Relaxed structures: Fm-3m Ag(110) on Pna21 MgSiN2(010)

9 cells of Ag(110) on 4 of MgSiN2(010), with [1-1-2] along [001]; the film is strained by −0.5% and −0.8% in the plane and +0.8% along its normal. The learned potential PET-MAD placed the film on the substrate, for up to three pairs of terminations. DFT then relaxed up to 6 Å on each side of the interface, with the rest of the substrate held and the rest of the film rigid, and the same atoms of each slab alone.

The interface (Ag72Mg48N96Si48), relaxed in r2SCAN+rVV10:
264
Lattice="4.9739 0 0 0 21.0435 0 0 0 43.2" pbc="T T F"
N 2.893 2.103 6.59
N 2.893 7.364 6.59
N 2.893 12.625 6.59
N 2.893 17.886 6.59
Mg 4.916 2.171 6.746
Mg 4.916 7.432 6.746
Mg 4.916 12.693 6.746
Mg 4.916 17.954 6.746
N 0.722 0.272 6.985
N 0.722 5.533 6.985
N 0.722 10.794 6.985
N 0.722 16.055 6.985
Si 2.347 0.647 7.083
Si 2.347 5.908 7.083
Si 2.347 11.169 7.083
Si 2.347 16.43 7.083
N 3.202 4.99 8.213
N 3.202 10.251 8.213
N 3.202 15.511 8.213
N 3.202 20.772 8.213
Mg 2.475 3.116 8.323
Mg 2.475 8.377 8.323
Mg 2.475 13.637 8.323
Mg 2.475 18.898 8.323
Si 4.932 4.886 8.385
Si 4.932 10.147 8.385
Si 4.932 15.408 8.385
Si 4.932 20.669 8.385
N 0.377 3.203 8.567
N 0.377 8.464 8.567
N 0.377 13.725 8.567
N 0.377 18.986 8.567
N 0.383 0.575 9.805
N 0.383 5.836 9.805
N 0.383 11.097 9.805
N 0.383 16.357 9.805
Mg 2.491 0.452 10.048
Si 4.906 2.266 9.983
Mg 2.491 5.713 10.048
Si 4.906 7.527 9.983
Mg 2.491 10.974 10.048
Si 4.906 12.788 9.983
Mg 2.491 16.235 10.048
Si 4.906 18.049 9.983
N 3.179 2.385 10.177
N 3.179 7.646 10.177
N 3.179 12.907 10.177
N 3.179 18.168 10.177
N 0.697 2.888 11.411
N 0.697 8.149 11.411
N 0.697 13.41 11.411
N 0.697 18.671 11.411
Si 2.422 3 11.605
Mg 4.971 4.82 11.589
Si 2.422 8.261 11.605
Mg 4.971 10.081 11.589
Si 2.422 13.522 11.605
Mg 4.971 15.341 11.589
Si 2.422 18.783 11.605
Mg 4.971 20.602 11.589
N 2.87 4.688 11.798
N 2.87 9.949 11.798
N 2.87 15.21 11.798
N 2.87 20.471 11.798
N 2.87 2.057 13.018
N 2.87 7.318 13.018
N 2.87 12.579 13.018
N 2.87 17.84 13.018
Si 2.422 0.37 13.211
Mg 4.971 2.189 13.228
Si 2.422 5.631 13.211
Mg 4.971 7.45 13.228
Si 2.422 10.891 13.211
Mg 4.971 12.711 13.228
Si 2.422 16.152 13.211
Mg 4.971 17.972 13.228
N 0.694 0.257 13.403
N 0.694 5.518 13.403
N 0.694 10.779 13.403
N 0.694 16.04 13.403
N 3.18 5.004 14.636
N 3.18 10.265 14.636
N 3.18 15.525 14.636
N 3.18 20.786 14.636
Mg 2.485 3.072 14.811
Si 4.909 4.891 14.828
Mg 2.485 8.332 14.811
Si 4.909 10.152 14.828
Mg 2.485 13.593 14.811
Si 4.909 15.413 14.828
Mg 2.485 18.854 14.811
Si 4.909 20.674 14.828
N 0.383 3.204 15.021
N 0.383 8.464 15.021
N 0.383 13.725 15.021
N 0.383 18.986 15.021
N 0.383 0.573 16.241
N 0.383 5.834 16.241
N 0.383 11.095 16.241
N 0.383 16.356 16.241
Si 4.909 2.261 16.433
Si 4.909 7.521 16.433
Si 4.909 12.782 16.433
Si 4.909 18.043 16.433
Mg 2.485 0.441 16.45
Mg 2.485 5.702 16.45
Mg 2.485 10.963 16.45
Mg 2.485 16.224 16.45
N 3.18 2.373 16.626
N 3.18 7.634 16.626
N 3.18 12.895 16.626
N 3.18 18.156 16.626
N 0.694 2.888 17.858
N 0.694 8.148 17.858
N 0.694 13.409 17.858
N 0.694 18.67 17.858
Mg 4.971 4.82 18.034
Mg 4.971 10.081 18.034
Mg 4.971 15.341 18.034
Mg 4.971 20.602 18.034
Si 2.422 3 18.051
Si 2.422 8.261 18.051
Si 2.422 13.522 18.051
Si 2.422 18.783 18.051
N 2.87 4.688 18.243
N 2.87 9.949 18.243
N 2.87 15.21 18.243
N 2.87 20.471 18.243
N 2.87 2.057 19.463
N 2.87 7.318 19.463
N 2.87 12.579 19.463
N 2.87 17.84 19.463
Si 2.407 0.374 19.658
Mg 4.961 2.201 19.681
Si 2.419 5.63 19.666
Mg 0.002 7.449 19.686
Si 2.434 10.888 19.662
Mg 0.008 12.697 19.666
Si 2.43 16.153 19.653
Mg 4.965 17.967 19.66
N 0.703 16.039 19.827
N 0.677 0.275 19.851
N 0.689 5.508 19.875
N 0.708 10.769 19.857
N 3.167 5.01 21.099
N 3.204 10.276 21.086
N 3.2 15.516 21.068
N 3.149 20.805 21.09
Mg 2.463 3.075 21.248
Mg 2.518 13.588 21.233
Mg 2.466 18.874 21.227
Si 4.895 4.899 21.314
Mg 2.496 8.345 21.268
Si 4.931 10.152 21.293
Si 4.931 15.413 21.251
Si 4.878 20.686 21.274
N 0.414 13.724 21.443
N 0.362 18.999 21.419
N 0.349 3.201 21.501
N 0.388 8.463 21.485
N 0.432 16.371 22.628
N 0.323 0.564 22.706
N 0.359 5.84 22.737
N 0.438 11.107 22.695
Si 4.921 18.043 22.832
Mg 2.405 0.446 22.936
Si 4.868 2.239 22.908
Mg 2.451 5.756 22.908
Si 4.91 7.539 22.919
Mg 2.52 10.958 22.922
Si 0.015 12.783 22.862
Mg 2.531 16.258 22.893
N 3.195 18.141 23.024
N 3.134 2.349 23.094
N 3.183 7.636 23.093
N 3.266 12.851 23.069
N 0.811 13.498 24.228
Si 2.474 13.768 24.24
N 0.684 18.658 24.228
N 0.628 2.888 24.334
Si 2.29 3.17 24.314
N 0.711 8.222 24.314
Si 2.346 18.908 24.306
Mg 0.129 15.458 24.447
Si 2.433 8.371 24.476
Mg 4.839 20.537 24.532
N 2.805 4.739 24.638
Mg 4.897 4.854 24.608
N 2.944 9.98 24.624
Mg 0.054 10.188 24.57
N 3.034 15.267 24.637
N 2.801 20.484 24.645
Ag 1.976 6.372 26.198
Ag 4.493 8.054 26.401
Ag 4.856 1.653 26.513
Ag 2.773 10.955 26.564
Ag 0.927 13.134 26.598
Ag 2.871 17.903 26.623
Ag 1.578 20.396 26.644
Ag 3.07 3.761 26.759
Ag 4.16 15.516 26.838
Ag 2.089 8.494 27.909
Ag 0.289 10.727 27.89
Ag 0.403 17.9 27.934
Ag 4.011 20.303 27.938
Ag 0.604 3.951 28.012
Ag 1.751 15.495 28.038
Ag 2.264 1.549 28.08
Ag 3.9 6.108 28.132
Ag 3.51 13.137 28.057
Ag 4.587 8.511 29.421
Ag 2.827 10.797 29.436
Ag 2.913 17.875 29.441
Ag 1.387 20.21 29.45
Ag 4.708 1.537 29.451
Ag 3.008 3.845 29.544
Ag 1.367 6.207 29.461
Ag 1.101 13.13 29.454
Ag 4.417 15.509 29.552
Ag 2.139 1.485 30.942
Ag 0.48 3.842 30.937
Ag 2.096 8.514 30.9
Ag 0.391 10.83 30.916
Ag 3.679 13.156 30.938
Ag 2.018 15.518 30.921
Ag 0.433 17.874 30.889
Ag 3.804 20.21 30.882
Ag 3.791 6.19 30.953
Ag 4.579 1.493 32.359
Ag 2.921 3.831 32.359
Ag 1.263 6.169 32.359
Ag 4.579 8.508 32.359
Ag 2.921 10.846 32.359
Ag 1.263 13.184 32.359
Ag 4.579 15.522 32.359
Ag 2.921 17.86 32.359
Ag 1.263 20.198 32.359
Ag 2.094 1.489 33.794
Ag 0.436 3.827 33.794
Ag 3.752 6.165 33.794
Ag 2.094 8.503 33.794
Ag 0.436 10.841 33.794
Ag 3.752 13.18 33.794
Ag 2.094 15.518 33.794
Ag 0.436 17.856 33.794
Ag 3.752 20.194 33.794
Ag 4.579 1.49 35.296
Ag 2.921 3.828 35.296
Ag 1.263 6.166 35.296
Ag 4.579 8.504 35.296
Ag 2.921 10.842 35.296
Ag 1.263 13.181 35.296
Ag 4.579 15.519 35.296
Ag 2.921 17.857 35.296
Ag 1.263 20.195 35.296
Ag 2.091 1.489 36.638
Ag 0.433 3.827 36.638
Ag 3.749 6.165 36.638
Ag 2.091 8.504 36.638
Ag 0.433 10.842 36.638
Ag 3.749 13.18 36.638
Ag 2.091 15.518 36.638
Ag 0.433 17.856 36.638
Ag 3.749 20.194 36.638

The strained slab of Fm-3m Ag(110) alone (Ag72), relaxed in r2SCAN+rVV10:
72
Lattice="4.9739 0 0 0 21.0435 0 0 0 23.04" pbc="T T F"
Ag 4.559 1.508 6.512
Ag 2.907 3.849 6.512
Ag 1.25 6.187 6.514
Ag 4.564 8.526 6.514
Ag 2.904 10.861 6.514
Ag 1.249 13.202 6.513
Ag 4.563 15.541 6.516
Ag 2.904 17.878 6.516
Ag 1.245 20.214 6.515
Ag 2.076 1.51 7.855
Ag 0.42 3.847 7.853
Ag 3.738 6.188 7.854
Ag 2.079 8.523 7.858
Ag 0.42 10.863 7.855
Ag 3.737 13.2 7.854
Ag 2.078 15.539 7.858
Ag 0.419 17.878 7.861
Ag 3.734 20.216 7.859
Ag 4.566 1.511 9.36
Ag 2.909 3.849 9.358
Ag 1.252 6.187 9.361
Ag 4.566 8.524 9.362
Ag 2.909 10.862 9.36
Ag 1.25 13.2 9.36
Ag 4.566 15.538 9.362
Ag 2.907 17.877 9.362
Ag 1.249 20.216 9.362
Ag 2.081 1.511 10.792
Ag 0.422 3.848 10.791
Ag 3.739 6.185 10.793
Ag 2.08 8.525 10.794
Ag 0.423 10.862 10.792
Ag 3.738 13.2 10.792
Ag 2.08 15.538 10.793
Ag 0.422 17.877 10.794
Ag 3.738 20.216 10.794
Ag 4.569 1.508 12.249
Ag 2.911 3.847 12.249
Ag 1.252 6.185 12.249
Ag 4.569 8.523 12.249
Ag 2.911 10.861 12.249
Ag 1.252 13.199 12.249
Ag 4.569 15.537 12.249
Ag 2.911 17.876 12.249
Ag 1.252 20.214 12.249
Ag 2.083 1.504 13.684
Ag 0.425 3.842 13.684
Ag 3.742 6.181 13.684
Ag 2.083 8.519 13.684
Ag 0.425 10.857 13.684
Ag 3.742 13.195 13.684
Ag 2.083 15.533 13.684
Ag 0.425 17.871 13.684
Ag 3.742 20.21 13.684
Ag 4.569 1.505 15.186
Ag 2.911 3.843 15.186
Ag 1.253 6.181 15.186
Ag 4.569 8.52 15.186
Ag 2.911 10.858 15.186
Ag 1.253 13.196 15.186
Ag 4.569 15.534 15.186
Ag 2.911 17.872 15.186
Ag 1.253 20.211 15.186
Ag 2.08 1.504 16.528
Ag 0.422 3.843 16.528
Ag 3.738 6.181 16.528
Ag 2.08 8.519 16.528
Ag 0.422 10.857 16.528
Ag 3.738 13.195 16.528
Ag 2.08 15.534 16.528
Ag 0.422 17.872 16.528
Ag 3.738 20.21 16.528

The interface (Ag72Mg48N96Si48), relaxed in r2SCAN+rVV10:
264
Lattice="4.9739 0 0 0 21.0435 0 0 0 43.2" pbc="T T F"
N 0.668 2.891 6.583
N 0.668 8.152 6.583
N 0.668 13.412 6.583
N 0.668 18.673 6.583
Mg 4.923 4.757 6.738
Mg 4.923 10.018 6.738
Mg 4.923 15.279 6.738
Mg 4.923 20.54 6.738
N 2.91 4.677 7.004
N 2.91 9.938 7.004
N 2.91 15.198 7.004
N 2.91 20.459 7.004
Si 2.206 3.144 7.062
Si 2.206 8.405 7.062
Si 2.206 13.666 7.062
Si 2.206 18.927 7.062
N 2.884 2.048 8.187
N 2.884 7.309 8.187
N 2.884 12.57 8.187
N 2.884 17.831 8.187
Si 2.416 0.367 8.372
Mg 4.939 2.175 8.355
Si 2.416 5.628 8.372
Mg 4.939 7.436 8.355
Si 2.416 10.888 8.372
Mg 4.939 12.697 8.355
Si 2.416 16.149 8.372
Mg 4.939 17.958 8.355
N 0.69 0.256 8.557
N 0.69 5.516 8.557
N 0.69 10.777 8.557
N 0.69 16.038 8.557
N 3.176 5.019 9.81
N 3.176 10.279 9.81
N 3.176 15.54 9.81
N 3.176 20.801 9.81
Mg 2.484 3.079 10.01
Si 4.907 4.893 9.99
Mg 2.484 8.339 10.01
Si 4.907 10.154 9.99
Mg 2.484 13.6 10.01
Si 4.907 15.415 9.99
Mg 2.484 18.861 10.01
Si 4.907 20.676 9.99
N 0.373 3.203 10.184
N 0.373 8.464 10.184
N 0.373 13.725 10.184
N 0.373 18.985 10.184
N 0.381 0.576 11.403
N 0.381 5.836 11.403
N 0.381 11.097 11.403
N 0.381 16.358 11.403
Mg 2.485 0.441 11.618
Si 4.909 2.261 11.601
Mg 2.485 5.702 11.618
Si 4.909 7.521 11.601
Mg 2.485 10.963 11.618
Si 4.909 12.782 11.601
Mg 2.485 16.224 11.618
Si 4.909 18.043 11.601
N 3.18 2.373 11.793
N 3.18 7.634 11.793
N 3.18 12.895 11.793
N 3.18 18.156 11.793
N 0.694 2.888 13.026
N 0.694 8.148 13.026
N 0.694 13.409 13.026
N 0.694 18.67 13.026
Si 2.422 3 13.218
Mg 4.971 4.82 13.201
Si 2.422 8.261 13.218
Mg 4.971 10.081 13.201
Si 2.422 13.522 13.218
Mg 4.971 15.341 13.201
Si 2.422 18.783 13.218
Mg 4.971 20.602 13.201
N 2.87 4.688 13.411
N 2.87 9.949 13.411
N 2.87 15.21 13.411
N 2.87 20.471 13.411
N 2.87 2.057 14.631
N 2.87 7.318 14.631
N 2.87 12.579 14.631
N 2.87 17.84 14.631
Si 2.422 0.37 14.823
Mg 4.971 2.189 14.84
Si 2.422 5.631 14.823
Mg 4.971 7.45 14.84
Si 2.422 10.891 14.823
Mg 4.971 12.711 14.84
Si 2.422 16.152 14.823
Mg 4.971 17.972 14.84
N 0.694 0.257 15.016
N 0.694 5.518 15.016
N 0.694 10.779 15.016
N 0.694 16.04 15.016
N 3.18 5.004 16.248
N 3.18 10.265 16.248
N 3.18 15.525 16.248
N 3.18 20.786 16.248
Mg 2.485 3.072 16.424
Si 4.909 4.891 16.441
Mg 2.485 8.332 16.424
Si 4.909 10.152 16.441
Mg 2.485 13.593 16.424
Si 4.909 15.413 16.441
Mg 2.485 18.854 16.424
Si 4.909 20.674 16.441
N 0.383 3.204 16.633
N 0.383 8.464 16.633
N 0.383 13.725 16.633
N 0.383 18.986 16.633
N 0.383 0.573 17.853
N 0.383 5.834 17.853
N 0.383 11.095 17.853
N 0.383 16.356 17.853
Si 4.909 2.261 18.046
Si 4.909 7.521 18.046
Si 4.909 12.782 18.046
Si 4.909 18.043 18.046
Mg 2.485 0.441 18.063
Mg 2.485 5.702 18.063
Mg 2.485 10.963 18.063
Mg 2.485 16.224 18.063
N 3.18 2.373 18.238
N 3.18 7.634 18.238
N 3.18 12.895 18.238
N 3.18 18.156 18.238
N 0.694 2.888 19.471
N 0.694 8.148 19.471
N 0.694 13.409 19.471
N 0.694 18.67 19.471
Mg 0.006 4.825 19.642
Mg 0.005 10.079 19.65
Mg 4.955 15.34 19.646
Mg 4.955 20.582 19.615
Si 2.423 3.004 19.656
Si 2.429 8.265 19.668
Si 2.422 13.517 19.673
Si 2.416 18.777 19.665
N 2.868 20.463 19.841
N 2.88 4.689 19.853
N 2.877 9.952 19.872
N 2.851 15.208 19.875
N 2.861 2.049 21.059
N 2.892 7.332 21.082
N 2.862 12.574 21.101
N 2.832 17.84 21.088
Si 2.401 0.359 21.243
Mg 4.961 2.157 21.229
Si 2.45 5.647 21.26
Mg 0.025 7.468 21.303
Si 2.439 10.874 21.302
Mg 0.001 12.698 21.28
Si 2.38 16.152 21.287
Mg 4.935 17.973 21.279
N 0.67 0.227 21.409
N 0.722 5.535 21.445
N 0.705 10.75 21.484
N 0.645 16.035 21.468
N 3.224 5.002 22.671
N 3.208 10.238 22.735
N 3.113 15.527 22.726
N 3.148 20.785 22.669
Mg 2.467 3.099 22.822
Si 4.946 4.903 22.861
Mg 2.526 8.291 22.939
Si 4.937 10.118 22.921
Mg 2.436 13.603 22.913
Si 4.836 15.449 22.905
Mg 2.406 18.867 22.901
Si 4.872 20.677 22.851
N 0.428 3.222 23.015
N 0.378 13.772 23.112
N 0.324 19.004 23.088
N 0.448 8.45 23.152
N 0.412 0.609 24.178
Si 4.758 2.156 24.174
N 0.493 5.769 24.283
N 0.46 11.138 24.262
Si 4.754 12.7 24.297
N 0.307 16.418 24.269
Mg 2.415 0.502 24.443
Si 4.691 18.045 24.41
Mg 2.605 5.583 24.544
Si 4.931 7.425 24.5
N 3.165 2.401 24.579
Mg 2.506 10.929 24.598
Mg 2.341 16.283 24.573
N 3.253 7.537 24.675
N 3.15 12.855 24.666
N 3.04 18.194 24.707
Ag 1.852 7.517 26.379
Ag 1.273 18.729 26.351
Ag 0.578 4.798 26.493
Ag 4.187 9.238 26.544
Ag 2.506 13.991 26.485
Ag 4.466 16.22 26.533
Ag 3.98 2.468 26.699
Ag 0.711 11.684 26.678
Ag 2.579 0.021 27.004
Ag 3.71 18.65 27.8
Ag 3.059 4.87 27.884
Ag 1.913 16.344 27.904
Ag 1.504 2.477 27.985
Ag 3.264 11.662 27.993
Ag 0.062 14.014 28.004
Ag 0.086 0.046 28.067
Ag 4.786 7.051 28.07
Ag 1.6 9.486 28.117
Ag 1.075 18.702 29.319
Ag 0.688 4.751 29.422
Ag 2.552 14.061 29.428
Ag 4.295 16.4 29.408
Ag 4.047 2.413 29.461
Ag 2.371 7.09 29.457
Ag 4.091 9.404 29.497
Ag 0.792 11.774 29.515
Ag 2.53 0.061 29.635
Ag 3.427 18.72 30.838
Ag 0.028 0.036 30.936
Ag 1.604 2.426 30.915
Ag 3.252 4.742 30.892
Ag 4.926 7.064 30.933
Ag 3.296 11.764 30.93
Ag 0.02 14.107 30.931
Ag 1.72 16.424 30.893
Ag 1.626 9.413 30.952
Ag 2.482 0.06 32.36
Ag 4.14 2.398 32.36
Ag 0.825 4.737 32.36
Ag 2.482 7.075 32.36
Ag 4.14 9.413 32.36
Ag 0.825 11.751 32.36
Ag 2.482 14.089 32.36
Ag 4.14 16.427 32.36
Ag 0.825 18.766 32.36
Ag 4.971 0.065 33.794
Ag 1.655 2.403 33.794
Ag 3.313 4.741 33.794
Ag 4.971 7.079 33.794
Ag 1.655 9.417 33.794
Ag 3.313 11.755 33.794
Ag 4.971 14.094 33.794
Ag 1.655 16.432 33.794
Ag 3.313 18.77 33.794
Ag 2.483 0.064 35.296
Ag 4.141 2.402 35.296
Ag 0.825 4.74 35.296
Ag 2.483 7.078 35.296
Ag 4.141 9.416 35.296
Ag 0.825 11.754 35.296
Ag 2.483 14.093 35.296
Ag 4.141 16.431 35.296
Ag 0.825 18.769 35.296
Ag 4.968 0.064 36.639
Ag 1.652 2.402 36.639
Ag 3.31 4.741 36.639
Ag 4.968 7.079 36.639
Ag 1.652 9.417 36.639
Ag 3.31 11.755 36.639
Ag 4.968 14.093 36.639
Ag 1.652 16.431 36.639
Ag 3.31 18.77 36.639
